Relaxed structures from a DFT study of Au on Rh's site in Rh (Fm-3m)

They can include metastable forms and reference structures, such as a clean host or a free molecule. Learned potentials proposed many of the starting structures, and made any amorphous part.

A periodic cell (AuRh215), relaxed in r2SCAN:
216
Lattice="0 11.4064 11.4064 11.4064 0 11.4064 11.4064 11.4064 0" pbc="T T T"
Au 0 0 0
Rh 1.932 1.932 0
Rh 3.804 3.804 0
Rh 5.703 5.703 0
Rh 7.602 7.602 0
Rh 9.474 9.474 0
Rh 1.932 0 1.932
Rh 0 1.932 1.932
Rh 3.808 1.905 1.905
Rh 1.905 3.808 1.905
Rh 5.705 3.803 1.902
Rh 3.803 5.705 1.902
Rh 7.603 5.701 1.902
Rh 5.701 7.603 1.902
Rh 9.502 7.598 1.905
Rh 7.598 9.502 1.905
Rh 11.406 9.474 1.932
Rh 9.474 11.406 1.932
Rh 3.804 0 3.804
Rh 1.905 1.905 3.808
Rh 5.705 1.902 3.803
Rh 0 3.804 3.804
Rh 3.803 3.803 3.803
Rh 7.604 3.802 3.802
Rh 1.902 5.705 3.803
Rh 5.703 5.703 3.803
Rh 9.505 5.701 3.803
Rh 3.802 7.604 3.802
Rh 7.603 7.603 3.803
Rh 11.406 7.602 3.804
Rh 5.701 9.505 3.803
Rh 9.502 9.502 3.808
Rh 13.311 9.502 3.808
Rh 7.602 11.406 3.804
Rh 11.406 11.406 3.799
Rh 9.502 13.311 3.808
Rh 5.703 0 5.703
Rh 3.803 1.902 5.705
Rh 7.603 1.902 5.701
Rh 1.902 3.803 5.705
Rh 5.703 3.803 5.703
Rh 9.505 3.803 5.701
Rh 0 5.703 5.703
Rh 3.803 5.703 5.703
Rh 7.604 5.703 5.703
Rh 11.406 5.703 5.703
Rh 1.902 7.603 5.701
Rh 5.703 7.604 5.703
Rh 9.505 7.603 5.705
Rh 13.308 7.603 5.705
Rh 3.803 9.505 5.701
Rh 7.603 9.505 5.705
Rh 11.406 9.505 5.705
Rh 15.21 9.505 5.705
Rh 5.703 11.406 5.703
Rh 9.505 11.406 5.705
Rh 13.308 11.406 5.705
Rh 7.603 13.308 5.705
Rh 11.406 13.308 5.705
Rh 9.505 15.21 5.705
Rh 7.602 0 7.602
Rh 5.701 1.902 7.603
Rh 9.502 1.905 7.598
Rh 3.802 3.802 7.604
Rh 7.603 3.803 7.603
Rh 11.406 3.804 7.602
Rh 1.902 5.701 7.603
Rh 5.703 5.703 7.604
Rh 9.505 5.705 7.603
Rh 13.308 5.705 7.603
Rh 0 7.602 7.602
Rh 3.803 7.603 7.603
Rh 7.604 7.604 7.604
Rh 11.406 7.605 7.605
Rh 15.209 7.604 7.604
Rh 1.905 9.502 7.598
Rh 5.705 9.505 7.603
Rh 9.506 9.506 7.605
Rh 13.307 9.506 7.605
Rh 17.107 9.505 7.603
Rh 3.804 11.406 7.602
Rh 7.605 11.406 7.605
Rh 11.406 11.406 7.605
Rh 15.207 11.406 7.605
Rh 5.705 13.308 7.603
Rh 9.506 13.307 7.605
Rh 13.307 13.307 7.605
Rh 7.604 15.209 7.604
Rh 11.406 15.207 7.605
Rh 9.505 17.107 7.603
Rh 9.474 0 9.474
Rh 7.598 1.905 9.502
Rh 11.406 1.932 9.474
Rh 5.701 3.803 9.505
Rh 9.502 3.808 9.502
Rh 13.311 3.808 9.502
Rh 3.803 5.701 9.505
Rh 7.603 5.705 9.505
Rh 11.406 5.705 9.505
Rh 15.21 5.705 9.505
Rh 1.905 7.598 9.502
Rh 5.705 7.603 9.505
Rh 9.506 7.605 9.506
Rh 13.307 7.605 9.506
Rh 17.107 7.603 9.505
Rh 0 9.474 9.474
Rh 3.808 9.502 9.502
Rh 7.605 9.506 9.506
Rh 11.406 9.506 9.506
Rh 15.208 9.506 9.506
Rh 19.005 9.502 9.502
Rh 1.932 11.406 9.474
Rh 5.705 11.406 9.505
Rh 9.506 11.406 9.506
Rh 13.307 11.406 9.506
Rh 17.108 11.406 9.505
Rh 3.808 13.311 9.502
Rh 7.605 13.307 9.506
Rh 11.406 13.307 9.506
Rh 15.208 13.307 9.506
Rh 5.705 15.21 9.505
Rh 9.506 15.208 9.506
Rh 13.307 15.208 9.506
Rh 7.603 17.107 9.505
Rh 11.406 17.108 9.505
Rh 9.502 19.005 9.502
Rh 9.474 1.932 11.406
Rh 7.602 3.804 11.406
Rh 11.406 3.799 11.406
Rh 5.703 5.703 11.406
Rh 9.505 5.705 11.406
Rh 13.308 5.705 11.406
Rh 3.804 7.602 11.406
Rh 7.605 7.605 11.406
Rh 11.406 7.605 11.406
Rh 15.207 7.605 11.406
Rh 1.932 9.474 11.406
Rh 5.705 9.505 11.406
Rh 9.506 9.506 11.406
Rh 13.307 9.506 11.406
Rh 17.108 9.505 11.406
Rh 3.799 11.406 11.406
Rh 7.605 11.406 11.406
Rh 11.406 11.406 11.406
Rh 15.208 11.406 11.406
Rh 19.013 11.406 11.406
Rh 5.705 13.308 11.406
Rh 9.506 13.307 11.406
Rh 13.307 13.307 11.406
Rh 17.108 13.308 11.406
Rh 7.605 15.207 11.406
Rh 11.406 15.208 11.406
Rh 15.207 15.207 11.406
Rh 9.505 17.108 11.406
Rh 13.308 17.108 11.406
Rh 11.406 19.013 11.406
Rh 9.502 3.808 13.311
Rh 7.603 5.705 13.308
Rh 11.406 5.705 13.308
Rh 5.705 7.603 13.308
Rh 9.506 7.605 13.307
Rh 13.307 7.605 13.307
Rh 3.808 9.502 13.311
Rh 7.605 9.506 13.307
Rh 11.406 9.506 13.307
Rh 15.208 9.506 13.307
Rh 5.705 11.406 13.308
Rh 9.506 11.406 13.307
Rh 13.307 11.406 13.307
Rh 17.108 11.406 13.308
Rh 7.605 13.307 13.307
Rh 11.406 13.307 13.307
Rh 15.208 13.307 13.307
Rh 19.005 13.311 13.311
Rh 9.506 15.208 13.307
Rh 13.307 15.208 13.307
Rh 17.107 15.21 13.308
Rh 11.406 17.108 13.308
Rh 15.21 17.107 13.308
Rh 13.311 19.005 13.311
Rh 9.505 5.705 15.21
Rh 7.604 7.604 15.209
Rh 11.406 7.605 15.207
Rh 5.705 9.505 15.21
Rh 9.506 9.506 15.208
Rh 13.307 9.506 15.208
Rh 7.605 11.406 15.207
Rh 11.406 11.406 15.208
Rh 15.207 11.406 15.207
Rh 9.506 13.307 15.208
Rh 13.307 13.307 15.208
Rh 17.107 13.308 15.21
Rh 11.406 15.207 15.207
Rh 15.209 15.209 15.209
Rh 19.009 15.21 15.21
Rh 13.308 17.107 15.21
Rh 17.11 17.11 15.209
Rh 15.21 19.009 15.21
Rh 9.505 7.603 17.107
Rh 7.603 9.505 17.107
Rh 11.406 9.505 17.108
Rh 9.505 11.406 17.108
Rh 13.308 11.406 17.108
Rh 11.406 13.308 17.108
Rh 15.21 13.308 17.107
Rh 13.308 15.21 17.107
Rh 17.11 15.209 17.11
Rh 15.209 17.11 17.11
Rh 19.01 17.11 17.11
Rh 17.11 19.01 17.11
Rh 9.502 9.502 19.005
Rh 11.406 11.406 19.013
Rh 13.311 13.311 19.005
Rh 15.21 15.21 19.009
Rh 17.11 17.11 19.01
Rh 19.009 19.009 19.009
